Relaxed crystal structures

Hf2TiSnC2 (P63/mmc), relaxed in r2SCAN:
{"group": "P6_3/mmc", "cell": {"a": 3.268, "c": 19.334}, "sites": [["Ti", "2a", 0, 0, 0], ["Hf", "4f", "1/3", "2/3", 0.1245], ["Sn", "2b", 0, 0, 0.25], ["C", "4f", "1/3", "2/3", 0.5648]]}

Hf4TiSnC4 (P63mc), relaxed in r2SCAN:
{"group": "P6_3mc", "cell": {"a": 3.281, "c": 30.009}, "sites": [["Hf", "2a", 0, 0, 0], ["Hf", "2b", "1/3", "2/3", 0.0873], ["Hf", "2b", "1/3", "2/3", 0.4128], ["Hf", "2b", "1/3", "2/3", 0.826], ["Ti", "2b", "1/3", "2/3", 0.6693], ["Sn", "2b", "1/3", "2/3", 0.2453], ["C", "2b", "1/3", "2/3", 0.5449], ["C", "2b", "1/3", "2/3", 0.955], ["C", "2a", 0, 0, 0.1358], ["C", "2a", 0, 0, 0.8644]]}

Ti2W7Sn (P4/mmm), relaxed in r2SCAN:
{"group": "P4/mmm", "cell": {"a": 3.216, "c": 15.781}, "sites": [["Sn", "1a", 0, 0, 0], ["Ti", "2h", 0.5, 0.5, 0.1091], ["W", "2g", 0, 0, 0.2027], ["W", "2h", 0.5, 0.5, 0.3013], ["W", "2g", 0, 0, 0.4012], ["W", "1d", 0.5, 0.5, 0.5]]}

TiTa4W4Sn (R3m), relaxed in r2SCAN:
{"group": "R3m", "cell": {"a": 4.575, "c": 28.335}, "sites": [["Sn", "3a", 0, 0, 0], ["Ta", "3a", 0, 0, 0.1004], ["W", "3a", 0, 0, 0.1987], ["Ta", "3a", 0, 0, 0.2944], ["W", "3a", 0, 0, 0.3971], ["Ta", "3a", 0, 0, 0.4984], ["W", "3a", 0, 0, 0.5995], ["Ti", "3a", 0, 0, 0.7035], ["W", "3a", 0, 0, 0.7985], ["Ta", "3a", 0, 0, 0.897]]}

TiTa8Sn (R3m), relaxed in r2SCAN:
{"group": "R3m", "cell": {"a": 4.69, "c": 28.621}, "sites": [["Sn", "3a", 0, 0, 0], ["Ta", "3a", 0, 0, 0.1003], ["Ta", "3a", 0, 0, 0.1982], ["Ta", "3a", 0, 0, 0.2949], ["Ta", "3a", 0, 0, 0.3985], ["Ta", "3a", 0, 0, 0.4996], ["Ta", "3a", 0, 0, 0.6002], ["Ti", "3a", 0, 0, 0.7022], ["Ta", "3a", 0, 0, 0.7999], ["Ta", "3a", 0, 0, 0.8987]]}

TiTa2W3Ru3Sn (P4/nmm), relaxed in r2SCAN:
{"group": "P4/nmm", "origin": 1, "cell": {"a": 4.469, "c": 15.863}, "sites": [["Ru", "2a", 0, 0, 0], ["Ti", "2c", 0, 0.5, 0.0974], ["Sn", "2c", 0, 0.5, 0.902], ["Ru", "4f", 0, 0, 0.1984], ["Ta", "2c", 0, 0.5, 0.2984], ["Ta", "2c", 0, 0.5, 0.7026], ["W", "4f", 0, 0, 0.4001], ["W", "2c", 0, 0.5, 0.5005]]}

TiTa2W3RuOs2Sn (P4/nmm), relaxed in r2SCAN:
{"group": "P4/nmm", "origin": 1, "cell": {"a": 4.475, "c": 15.914}, "sites": [["Ru", "2a", 0, 0, 0], ["Ti", "2c", 0, 0.5, 0.0987], ["Sn", "2c", 0, 0.5, 0.9042], ["Os", "4f", 0, 0, 0.1987], ["Ta", "2c", 0, 0.5, 0.2991], ["Ta", "2c", 0, 0.5, 0.7022], ["W", "4f", 0, 0, 0.4008], ["W", "2c", 0, 0.5, 0.5006]]}

TiTa2W3RuOs2Sn (P4/nmm), relaxed in r2SCANh:
{"group": "P4/nmm", "origin": 1, "cell": {"a": 4.463, "c": 15.892}, "sites": [["Ru", "2a", 0, 0, 0], ["Ti", "2c", 0, 0.5, 0.0985], ["Sn", "2c", 0, 0.5, 0.9042], ["Os", "4f", 0, 0, 0.1982], ["Ta", "2c", 0, 0.5, 0.2991], ["Ta", "2c", 0, 0.5, 0.7023], ["W", "4f", 0, 0, 0.4006], ["W", "2c", 0, 0.5, 0.5006]]}

TiW5Ru3Sn (P4/nmm), relaxed in r2SCAN:
{"group": "P4/nmm", "origin": 1, "cell": {"a": 4.435, "c": 15.755}, "sites": [["Ru", "2a", 0, 0, 0], ["Ti", "2c", 0, 0.5, 0.0992], ["Sn", "2c", 0, 0.5, 0.9015], ["Ru", "4f", 0, 0, 0.1993], ["W", "2c", 0, 0.5, 0.302], ["W", "2c", 0, 0.5, 0.6994], ["W", "4f", 0, 0, 0.3987], ["W", "2c", 0, 0.5, 0.5006]]}

Ti3Ta4W12Ru4Os4Sn3 (Cmmm), relaxed in r2SCAN:
{"group": "Cmmm", "cell": {"a": 4.471, "b": 47.564, "c": 4.472}, "sites": [["Ti", "2a", 0, 0, 0], ["Sn", "2c", 0.5, 0, 0.5], ["Sn", "4i", 0, 0.0647, 0], ["Ta", "4i", 0, 0.1321, 0], ["W", "4i", 0, 0.1994, 0], ["W", "4i", 0, 0.2662, 0], ["W", "4i", 0, 0.333, 0], ["Os", "4i", 0, 0.4008, 0], ["Ru", "4i", 0, 0.4673, 0], ["Ru", "4j", 0, 0.0327, 0.5], ["Os", "4j", 0, 0.0992, 0.5], ["W", "4j", 0, 0.167, 0.5], ["W", "4j", 0, 0.2337, 0.5], ["W", "4j", 0, 0.3004, 0.5], ["Ta", "4j", 0, 0.3676, 0.5], ["Ti", "4j", 0, 0.4347, 0.5]]}

Ti3Ta4W12Ru4Os4Sn3 (Amm2), relaxed in r2SCAN:
{"group": "Amm2", "cell": {"a": 4.475, "b": 4.474, "c": 47.536}, "sites": [["Sn", "2a", 0, 0, 0], ["Sn", "2b", 0.5, 0, 0.4991], ["Ru", "2b", 0.5, 0, 0.0337], ["Ru", "2a", 0, 0, 0.5337], ["Ti", "2a", 0, 0, 0.0644], ["Ti", "2b", 0.5, 0, 0.5641], ["Os", "2b", 0.5, 0, 0.0967], ["Os", "2a", 0, 0, 0.5967], ["Ta", "2a", 0, 0, 0.1302], ["Ta", "2b", 0.5, 0, 0.6302], ["W", "2b", 0.5, 0, 0.165], ["W", "2a", 0, 0, 0.6651], ["W", "2a", 0, 0, 0.1975], ["W", "2b", 0.5, 0, 0.6975], ["W", "2b", 0.5, 0, 0.2317], ["W", "2a", 0, 0, 0.7318], ["Ru", "2b", 0.5, 0, 0.9657], ["Ru", "2a", 0, 0, 0.4658], ["Sn", "2a", 0, 0, 0.933], ["Ti", "2b", 0.5, 0, 0.4332], ["Os", "2b", 0.5, 0, 0.8989], ["Os", "2a", 0, 0, 0.3989], ["Ta", "2a", 0, 0, 0.8659], ["Ta", "2b", 0.5, 0, 0.3657], ["W", "2b", 0.5, 0, 0.8311], ["W", "2a", 0, 0, 0.3311], ["W", "2a", 0, 0, 0.7986], ["W", "2b", 0.5, 0, 0.2985], ["W", "2b", 0.5, 0, 0.7643], ["W", "2a", 0, 0, 0.2643]]}
